Relaxed surfaces of P3O7 (Pnma)

Miller indices refer to the conventional cell with roughly a = 9.1 Å, b = 14.7 Å, c = 7.1 Å. A slab's termination, or an adsorbate's site, needn't be the most stable one. Unless it was free, the lattice is the bulk crystal's, which may come from another functional.

A (100) slab (112 O and 48 P atoms), relaxed in r2SCAN+rVV10:
160
Lattice="7.0519 0 0 0 14.7058 0 0 0 32.5938" pbc="T T F"
O 0.506 8.538 6.895
O 0.506 13.521 6.895
O 0.422 3.676 6.964
P 1.129 3.676 8.219
P 1.179 8.587 8.165
P 1.179 13.471 8.165
O 2.134 2.458 8.434
O 2.134 4.895 8.434
O 2.157 7.355 8.439
O 2.114 9.815 8.44
O 2.114 12.243 8.44
O 2.157 14.703 8.439
O 4.848 8.549 8.594
O 4.848 13.51 8.594
P 2.193 1.22 9.423
P 2.193 6.132 9.423
O 0.248 3.676 9.533
O 0.249 8.586 9.476
P 2.099 11.029 9.543
O 0.249 13.473 9.476
P 5.667 3.676 9.691
P 5.739 8.571 9.728
P 5.739 13.487 9.728
O 3.733 1.265 9.792
O 3.733 6.088 9.792
O 3.724 11.029 9.766
O 1.216 1.219 10.486
O 1.216 6.134 10.486
O 5.646 0.012 10.722
O 5.646 7.341 10.722
O 5.664 9.822 10.698
O 5.664 12.236 10.698
O 5.648 2.455 10.794
O 5.648 4.898 10.794
P 4.704 1.229 11.038
P 4.704 6.124 11.038
P 4.684 11.029 10.99
O 2.922 3.676 11.312
O 2.909 8.579 11.295
O 2.909 13.48 11.295
O 4.143 11.029 12.344
O 4.131 1.212 12.38
O 4.131 6.141 12.38
P 2.342 8.592 12.639
P 2.342 13.466 12.639
P 2.361 3.676 12.658
O 1.382 2.466 12.935
O 1.382 4.887 12.935
O 1.398 7.365 12.932
O 1.411 9.816 12.916
O 1.411 12.243 12.916
O 1.398 14.694 12.932
O 5.834 8.576 13.129
O 5.834 13.483 13.129
P 1.351 1.222 13.913
O 3.327 3.676 13.883
P 1.351 6.131 13.913
O 3.329 8.597 13.874
O 3.329 13.462 13.874
P 1.435 11.029 14.033
P 4.954 3.676 14.091
O 6.855 1.24 14.249
O 6.855 6.112 14.249
P 4.877 8.578 14.207
O 6.862 11.029 14.25
P 4.877 13.48 14.207
O 2.307 1.219 14.991
O 2.307 6.133 14.991
O 4.924 0.011 15.185
O 4.935 2.463 15.206
O 4.935 4.89 15.206
O 4.924 7.342 15.185
O 4.911 9.821 15.185
O 4.911 12.238 15.185
P 5.865 1.238 15.481
P 5.865 6.115 15.481
P 5.89 11.029 15.47
O 0.615 3.676 15.772
O 0.626 8.582 15.765
O 0.626 13.477 15.765
O 6.426 1.229 16.829
O 6.426 6.124 16.829
O 6.437 11.029 16.822
P 1.162 3.676 17.124
P 1.187 8.591 17.112
P 1.187 13.468 17.112
O 2.141 2.468 17.409
O 2.141 4.885 17.409
O 2.128 7.364 17.408
O 2.117 9.815 17.388
O 2.117 12.243 17.388
O 2.128 14.695 17.408
O 4.745 8.572 17.603
O 4.745 13.486 17.603
O 0.19 3.676 18.344
O 0.197 8.593 18.344
O 0.197 13.465 18.344
P 2.175 1.225 18.387
P 2.175 6.127 18.387
P 2.098 11.029 18.503
P 5.616 3.676 18.561
O 3.723 1.244 18.72
O 3.723 6.109 18.72
P 5.701 8.575 18.681
O 3.725 11.029 18.71
P 5.701 13.484 18.681
O 1.218 1.223 19.465
O 1.218 6.13 19.465
O 5.654 0.012 19.662
O 5.641 2.463 19.678
O 5.641 4.89 19.678
O 5.654 7.341 19.662
O 5.67 9.819 19.659
O 5.67 12.239 19.659
P 4.691 11.029 19.936
P 4.71 1.24 19.955
P 4.71 6.113 19.955
O 2.909 3.676 20.25
O 2.921 8.564 20.214
O 2.921 13.494 20.214
O 4.142 1.226 21.299
O 4.142 6.127 21.299
O 4.13 11.029 21.282
P 2.368 3.676 21.604
P 2.348 8.582 21.556
P 2.348 13.477 21.556
O 1.404 9.808 21.8
O 1.404 12.251 21.8
O 1.388 2.47 21.896
O 1.388 4.883 21.896
O 1.406 7.365 21.872
O 1.406 14.693 21.872
O 5.836 8.572 22.108
O 5.836 13.487 22.108
O 3.328 3.676 22.828
O 3.319 8.618 22.801
O 3.319 13.441 22.801
P 1.313 1.219 22.866
P 1.313 6.134 22.866
P 1.385 11.029 22.902
O 6.802 1.233 23.117
P 4.953 3.676 23.051
O 6.802 6.12 23.117
O 6.804 11.029 23.061
P 4.859 8.573 23.17
P 4.859 13.485 23.17
O 2.204 1.196 23.999
O 2.204 6.157 23.999
O 4.894 0.003 24.155
O 4.938 2.462 24.154
O 4.938 4.891 24.154
O 4.894 7.35 24.155
O 4.918 9.811 24.16
O 4.918 12.247 24.16
P 5.873 1.235 24.429
P 5.873 6.118 24.429
P 5.923 11.029 24.374
O 6.63 11.029 25.63
O 6.545 1.185 25.699
O 6.545 6.168 25.699
